Relaxed point defects in MoTc2Si (P42/n)

Each is one defect in a periodic cell, named by the atoms that it adds and removes. Nearby atoms may have rearranged, and its site needn't be the most stable one. Unless it was free, the lattice is the bulk crystal's, which may come from another functional.

Cu in place of one Mo atom (CuMo15Si16Tc32), relaxed in r2SCAN:
64
Lattice="0 0 9.4635 9.8027 0 0 0 9.8027 0" pbc="T T T"
Si 2.91 0.444 0.003
Tc 1.049 2.193 0.017
Tc 3.833 2.739 0.026
Si 1.932 4.506 0.013
Si 7.828 5.36 0.037
Si 6.919 9.34 0.009
Mo 9.043 0.276 1.073
Mo 5.685 4.601 1.083
Tc 6.336 1.734 1.166
Tc 8.375 3.213 1.18
Cu 0.334 5.672 1.248
Tc 3.228 6.341 1.188
Tc 1.725 8.366 1.207
Mo 4.663 9.04 1.303
Tc 2.716 1.047 2.331
Tc 2.123 3.898 2.331
Si 9.407 7.714 2.321
Si 0.446 2.011 2.358
Si 4.421 2.912 2.368
Tc 7.667 5.929 2.413
Si 5.391 6.891 2.366
Tc 7.129 8.764 2.391
Mo 5.186 0.799 3.443
Tc 8.088 1.433 3.536
Mo 9.508 4.123 3.46
Tc 6.599 3.481 3.554
Tc 1.451 6.65 3.609
Tc 3.499 8.098 3.553
Mo 0.769 9.515 3.618
Mo 4.115 5.187 3.651
Si 2.895 0.452 4.725
Si 2.001 4.458 4.735
Tc 5.968 7.064 4.7
Tc 8.779 7.636 4.691
Si 6.897 9.352 4.727
Tc 1.01 2.185 4.756
Tc 3.839 2.729 4.76
Si 7.813 5.362 4.766
Mo 9.017 0.276 5.805
Mo 5.683 4.611 5.812
Tc 6.324 1.719 5.905
Tc 8.389 3.187 5.909
Tc 3.195 6.334 5.926
Tc 1.719 8.372 5.92
Mo 0.296 5.692 6.031
Mo 4.633 9.018 6.013
Tc 2.729 1.034 7.071
Si 0.453 1.995 7.103
Si 4.444 2.895 7.099
Tc 2.18 3.861 7.081
Si 5.352 6.892 7.099
Si 9.34 7.804 7.09
Tc 7.073 8.756 7.133
Tc 7.621 5.94 7.15
Mo 5.196 0.795 8.196
Mo 9.489 4.115 8.166
Tc 8.08 1.423 8.257
Tc 6.598 3.49 8.287
Tc 1.441 6.63 8.274
Tc 3.488 8.096 8.301
Mo 4.099 5.175 8.39
Mo 0.788 9.517 8.37
Tc 5.946 7.064 9.444
Tc 8.781 7.618 9.445

Cu in place of one Tc atom (CuMo16Si16Tc31), relaxed in r2SCAN:
64
Lattice="0 0 9.4635 9.8027 0 0 0 9.8027 0" pbc="T T T"
Si 7.799 5.372 0.009
Si 6.899 9.351 0.001
Cu 1.123 2.147 0.088
Tc 3.881 2.732 0.052
Mo 9.036 0.314 1.064
Mo 5.697 4.613 1.084
Tc 6.337 1.708 1.169
Tc 8.386 3.182 1.164
Tc 3.181 6.309 1.196
Tc 1.718 8.38 1.179
Mo 0.289 5.689 1.279
Mo 4.612 9.019 1.28
Tc 2.712 1.04 2.325
Tc 2.194 3.887 2.334
Si 9.353 7.82 2.35
Si 0.457 2.026 2.372
Si 4.443 2.893 2.376
Tc 7.634 5.949 2.394
Si 5.355 6.895 2.356
Tc 7.087 8.777 2.382
Mo 5.175 0.774 3.445
Tc 8.08 1.435 3.543
Tc 6.613 3.489 3.531
Mo 9.528 4.124 3.466
Tc 1.404 6.628 3.569
Tc 3.48 8.081 3.554
Mo 0.772 9.535 3.648
Mo 4.109 5.183 3.657
Si 2.9 0.454 4.715
Si 1.997 4.448 4.73
Si 7.8 5.357 4.736
Tc 5.938 7.076 4.697
Tc 8.757 7.635 4.698
Si 6.903 9.352 4.731
Tc 1.041 2.176 4.78
Tc 3.866 2.721 4.775
Mo 9.022 0.297 5.815
Mo 5.682 4.619 5.82
Tc 6.314 1.715 5.896
Tc 8.375 3.175 5.893
Tc 3.187 6.319 5.921
Tc 1.708 8.371 5.904
Mo 0.274 5.678 6.023
Mo 4.616 9.014 6.006
Tc 2.716 1.028 7.069
Si 4.433 2.907 7.121
Tc 2.158 3.864 7.071
Tc 7.641 5.919 7.127
Si 5.356 6.89 7.093
Si 9.335 7.801 7.081
Tc 7.076 8.755 7.123
Si 0.457 1.994 7.169
Mo 5.189 0.783 8.167
Mo 9.506 4.12 8.196
Tc 8.088 1.428 8.273
Tc 6.61 3.478 8.264
Tc 1.415 6.624 8.293
Tc 3.488 8.094 8.283
Mo 0.822 9.461 8.341
Mo 4.096 5.187 8.386
Si 2.905 0.461 9.45
Tc 5.935 7.083 9.431
Tc 8.755 7.64 9.429
Si 1.971 4.41 9.457

Cu in place of one Si atom (CuMo16Si15Tc32), relaxed in r2SCAN:
64
Lattice="0 0 9.4635 9.8027 0 0 0 9.8027 0" pbc="T T T"
Si 2.905 0.451 0
Tc 1.039 2.161 0.021
Tc 3.841 2.725 0.024
Si 1.988 4.45 0.002
Si 7.818 5.349 0.007
Si 6.892 9.346 0
Mo 8.998 0.334 1.098
Mo 5.688 4.627 1.076
Tc 6.336 1.714 1.165
Tc 8.389 3.178 1.15
Tc 3.178 6.329 1.199
Tc 1.71 8.397 1.193
Mo 0.295 5.692 1.294
Mo 4.611 9.008 1.283
Tc 2.754 1.058 2.343
Tc 2.195 3.832 2.339
Cu 0.435 1.984 2.415
Si 4.468 2.903 2.361
Tc 7.637 5.951 2.399
Si 5.35 6.89 2.36
Si 9.354 7.825 2.354
Tc 7.072 8.748 2.383
Mo 5.171 0.774 3.445
Mo 9.534 4.108 3.438
Tc 8.043 1.42 3.541
Tc 6.618 3.485 3.526
Mo 4.112 5.175 3.648
Tc 1.412 6.624 3.564
Tc 3.481 8.077 3.569
Mo 0.787 9.528 3.655
Si 2.901 0.448 4.727
Si 1.992 4.455 4.726
Si 7.817 5.35 4.735
Tc 5.947 7.072 4.699
Tc 8.759 7.633 4.699
Si 6.892 9.346 4.731
Tc 1.069 2.186 4.791
Tc 3.847 2.725 4.758
Mo 9.017 0.291 5.803
Mo 5.694 4.616 5.811
Tc 6.322 1.714 5.899
Tc 8.379 3.183 5.898
Tc 3.184 6.32 5.93
Tc 1.718 8.387 5.931
Mo 0.287 5.693 6.015
Mo 4.615 9.017 6.016
Tc 2.729 1.05 7.072
Si 0.443 1.994 7.11
Si 4.454 2.907 7.098
Tc 2.18 3.85 7.071
Tc 7.629 5.943 7.128
Si 5.35 6.892 7.091
Si 9.352 7.813 7.093
Tc 7.075 8.753 7.12
Mo 5.183 0.786 8.177
Mo 9.529 4.124 8.17
Tc 8.076 1.41 8.254
Tc 6.623 3.476 8.263
Tc 1.418 6.622 8.3
Tc 3.483 8.085 8.298
Mo 4.116 5.18 8.388
Mo 0.79 9.521 8.386
Tc 5.952 7.073 9.432
Tc 8.754 7.629 9.436
